Relaxed structures: Fm-3m HgF2(100) on Fm-3m YN(100)

4 cells of HgF2(100) on 5 of YN(100), with [01-1] along [01-3]; the film is strained by −1.4% and −1.4% in the plane and +1.5% along its normal. The learned potential PET-MAD placed the film on the substrate, for up to three pairs of terminations. DFT then relaxed up to 6 Å on each side of the interface, with the rest of the substrate held and the rest of the film rigid, and the same atoms of each slab alone.

The interface (64 F, 32 Hg, 50 N and 50 Y atoms), relaxed in r2SCAN+rVV10:
196
Lattice="3.4554 6.9108 0 -6.9108 3.4554 0 0 0 60.48" pbc="T T F"
Y -1.728 1.726 7.358
N -3.46 3.452 7.395
N -0.005 3.452 7.395
Y -5.183 5.181 7.358
Y -1.728 5.181 7.358
Y 1.728 5.181 7.358
N -3.46 6.907 7.395
N -0.005 6.907 7.395
N 3.451 6.907 7.395
Y -1.728 8.636 7.358
N -1.733 1.727 9.722
Y -6.907 3.456 9.739
Y -3.452 3.456 9.739
Y 0.003 3.456 9.739
N -5.188 5.182 9.722
N -1.733 5.182 9.722
N 1.723 5.182 9.722
Y -3.452 6.911 9.739
Y 0.003 6.911 9.739
N -1.733 8.638 9.722
N 0 0 12.192
Y -1.728 1.728 12.192
N -3.455 3.455 12.192
N 0 3.455 12.192
Y -5.183 5.183 12.192
Y -1.728 5.183 12.192
Y 1.728 5.183 12.192
N -3.455 6.911 12.192
N 0 6.911 12.192
Y -1.728 8.639 12.192
Y 0 0 14.636
N -1.728 1.728 14.636
Y -3.455 3.455 14.636
Y 0 3.455 14.636
N -5.183 5.183 14.636
N -1.728 5.183 14.636
N 1.728 5.183 14.636
Y -3.455 6.911 14.636
Y 0 6.911 14.636
N -1.728 8.639 14.636
N 0 0 17.079
Y -1.728 1.728 17.079
N -3.455 3.455 17.079
N 0 3.455 17.079
Y -5.183 5.183 17.079
Y -1.728 5.183 17.079
Y 1.728 5.183 17.079
N -3.455 6.911 17.079
N 0 6.911 17.079
Y -1.728 8.639 17.079
Y 0 0 19.522
N -1.728 1.728 19.522
Y -3.455 3.455 19.522
Y 0 3.455 19.522
N -5.183 5.183 19.522
N -1.728 5.183 19.522
N 1.728 5.183 19.522
Y -3.455 6.911 19.522
Y 0 6.911 19.522
N -1.728 8.639 19.522
N 0 0 21.966
Y -1.728 1.728 21.966
N -3.455 3.455 21.966
N 0 3.455 21.966
Y -5.183 5.183 21.966
Y -1.728 5.183 21.966
Y 1.728 5.183 21.966
N -3.455 6.911 21.966
N 0 6.911 21.966
Y -1.728 8.639 21.966
Y 0 0 24.409
N -1.728 1.728 24.409
Y -3.455 3.455 24.409
Y 0 3.455 24.409
N -5.183 5.183 24.409
N -1.728 5.183 24.409
N 1.728 5.183 24.409
Y -3.455 6.911 24.409
Y 0 6.911 24.409
N -1.728 8.639 24.409
N -0.007 0.051 26.838
Y 1.708 5.194 26.832
N -3.441 6.873 26.829
N 0 6.903 26.838
Y -1.712 8.628 26.816
Y -1.716 1.741 26.866
N -0.012 3.448 26.882
N -3.44 3.481 26.868
Y -5.176 5.192 26.854
Y -1.736 5.179 26.853
N 1.749 5.186 29.108
N -1.75 8.643 29.053
N -1.747 1.758 29.312
Y -3.543 3.422 29.342
N -5.139 5.23 29.317
Y -0.002 6.925 29.333
Y -3.439 7.011 29.287
Y -3.455 10.27 29.258
Y 0.088 3.498 29.372
N -1.726 5.155 29.389
F -0.051 0.287 31.391
Hg -1.911 1.878 31.52
F -4.11 3.052 31.458
F 0.126 6.845 31.473
F -3.103 7.218 31.451
F 0.261 3.43 31.602
Hg -1.601 5.148 31.609
Hg -4.899 5.314 31.684
Hg -3.201 9.006 32.845
F -3.337 4.971 33.322
F -1.953 2.512 33.549
F -5.783 4.189 33.673
F -0.863 5.338 33.655
F 1.931 6.675 33.688
F -4.497 7.283 33.726
F -1.321 8.22 33.734
Hg -3.973 3.167 34.843
Hg 0.975 4.944 34.985
Hg -2.434 6.566 34.964
Hg -0.622 1.366 35.068
F -2.389 2.284 36.343
F 0.188 3.14 36.293
F -3.235 4.83 36.285
F -5.787 3.998 36.389
F -0.669 5.715 36.393
F 1.924 6.576 36.437
F -4.112 7.421 36.399
F -1.524 8.316 36.384
Hg -1.523 3.993 37.765
Hg -4.978 5.72 37.765
Hg 0.205 7.448 37.765
Hg -3.251 9.176 37.765
F -2.387 2.265 39.17
F 0.205 3.129 39.17
F -5.842 3.993 39.17
F -3.251 4.856 39.17
F -0.659 5.72 39.17
F 1.932 6.584 39.17
F -4.115 7.448 39.17
F -1.523 8.312 39.17
Hg -0.659 1.401 40.576
Hg -4.115 3.129 40.576
Hg 1.069 4.857 40.576
Hg -2.387 6.584 40.576
F -2.387 2.265 41.981
F 0.205 3.129 41.981
F -5.842 3.993 41.981
F -3.251 4.856 41.981
F -0.659 5.72 41.981
F 1.932 6.584 41.981
F -4.115 7.448 41.981
F -1.523 8.312 41.981
Hg -1.523 3.993 43.386
Hg -4.978 5.72 43.386
Hg 0.205 7.448 43.386
Hg -3.251 9.176 43.386
F -2.387 2.265 44.791
F 0.205 3.129 44.791
F -5.842 3.993 44.791
F -3.251 4.856 44.791
F -0.659 5.72 44.791
F 1.932 6.584 44.791
F -4.115 7.448 44.791
F -1.523 8.312 44.791
Hg -0.659 1.401 46.197
Hg -4.115 3.129 46.197
Hg 1.069 4.857 46.197
Hg -2.387 6.584 46.197
F -2.387 2.265 47.602
F 0.205 3.129 47.602
F -5.842 3.993 47.602
F -3.251 4.856 47.602
F -0.659 5.72 47.602
F 1.932 6.584 47.602
F -4.115 7.448 47.602
F -1.523 8.312 47.602
Hg -1.522 3.993 49.005
Hg -4.978 5.72 49.005
Hg 0.205 7.448 49.005
Hg -3.25 9.175 49.005
F 0.18 3.08 50.312
F -3.276 4.808 50.312
F 1.907 6.536 50.312
F -1.548 8.263 50.312
F -2.394 2.256 50.5
F -5.849 3.984 50.5
F -0.666 5.711 50.5
F -4.122 7.439 50.5
Hg -0.555 1.614 51.861
Hg -4.01 3.341 51.861
Hg 1.173 5.069 51.861
Hg -2.282 6.797 51.861
F 0.35 3.444 52.942
F -3.105 5.171 52.942
F 2.078 6.899 52.942
F -1.377 8.627 52.942

The strained slab of Fm-3m HgF2(100) alone (64 F and 32 Hg atoms), relaxed in r2SCAN+rVV10:
96
Lattice="3.4554 6.9108 0 -6.9108 3.4554 0 0 0 35.84" pbc="T T F"
F -2.081 2.762 6.989
F -5.953 3.645 6.992
F -0.352 6.215 6.975
F -4.22 7.099 6.999
Hg -1.279 4.353 8.078
Hg -5.021 5.501 8.082
Hg 0.445 7.802 8.071
Hg -3.295 8.965 8.08
F 0.305 3.201 9.438
F -3.15 4.926 9.438
F 2.029 6.649 9.441
F -1.425 8.388 9.434
F -2.293 2.317 9.596
F -5.73 4.066 9.616
F -0.559 5.77 9.606
F -4.003 7.526 9.61
Hg -0.55 1.468 10.919
Hg -4.005 3.189 10.926
Hg 1.176 4.923 10.928
Hg -2.286 6.657 10.922
F -2.279 2.326 12.338
F 0.306 3.198 12.293
F -5.732 4.057 12.345
F -3.146 4.92 12.293
F -0.559 5.783 12.336
F 2.036 6.655 12.293
F -4.005 7.518 12.349
F -1.424 8.376 12.293
Hg -1.421 4.059 13.713
Hg -4.876 5.787 13.713
Hg 0.307 7.514 13.713
Hg -3.148 9.242 13.713
F -2.284 2.331 15.118
F 0.307 3.195 15.118
F -5.74 4.059 15.118
F -3.148 4.923 15.118
F -0.557 5.787 15.118
F 2.035 6.651 15.118
F -4.012 7.514 15.118
F -1.421 8.378 15.118
Hg -0.557 1.468 16.523
Hg -4.012 3.195 16.523
Hg 1.171 4.923 16.523
Hg -2.284 6.651 16.523
F -2.284 2.331 17.928
F 0.307 3.195 17.928
F -5.74 4.059 17.928
F -3.148 4.923 17.928
F -0.557 5.787 17.928
F 2.035 6.651 17.928
F -4.012 7.514 17.928
F -1.421 8.378 17.928
Hg -1.421 4.059 19.334
Hg -4.876 5.787 19.334
Hg 0.307 7.514 19.334
Hg -3.148 9.242 19.334
F -2.284 2.331 20.739
F 0.307 3.195 20.739
F -5.74 4.059 20.739
F -3.148 4.923 20.739
F -0.557 5.787 20.739
F 2.035 6.651 20.739
F -4.012 7.514 20.739
F -1.421 8.378 20.739
Hg -0.557 1.468 22.144
Hg -4.012 3.195 22.144
Hg 1.171 4.923 22.144
Hg -2.284 6.651 22.144
F -2.284 2.331 23.549
F 0.307 3.195 23.549
F -5.74 4.059 23.549
F -3.148 4.923 23.549
F -0.557 5.787 23.549
F 2.035 6.651 23.549
F -4.012 7.514 23.549
F -1.421 8.378 23.549
Hg -1.42 4.059 24.953
Hg -4.875 5.787 24.953
Hg 0.308 7.514 24.953
Hg -3.148 9.242 24.953
F 0.282 3.147 26.259
F -3.173 4.875 26.259
F 2.01 6.602 26.259
F -1.446 8.33 26.259
F -2.292 2.322 26.447
F -5.747 4.05 26.447
F -0.564 5.778 26.447
F -4.019 7.505 26.447
Hg -0.452 1.68 27.808
Hg -3.908 3.408 27.808
Hg 1.275 5.135 27.808
Hg -2.18 6.863 27.808
F 0.453 3.51 28.89
F -3.003 5.238 28.89
F 2.18 6.965 28.89
F -1.275 8.693 28.89
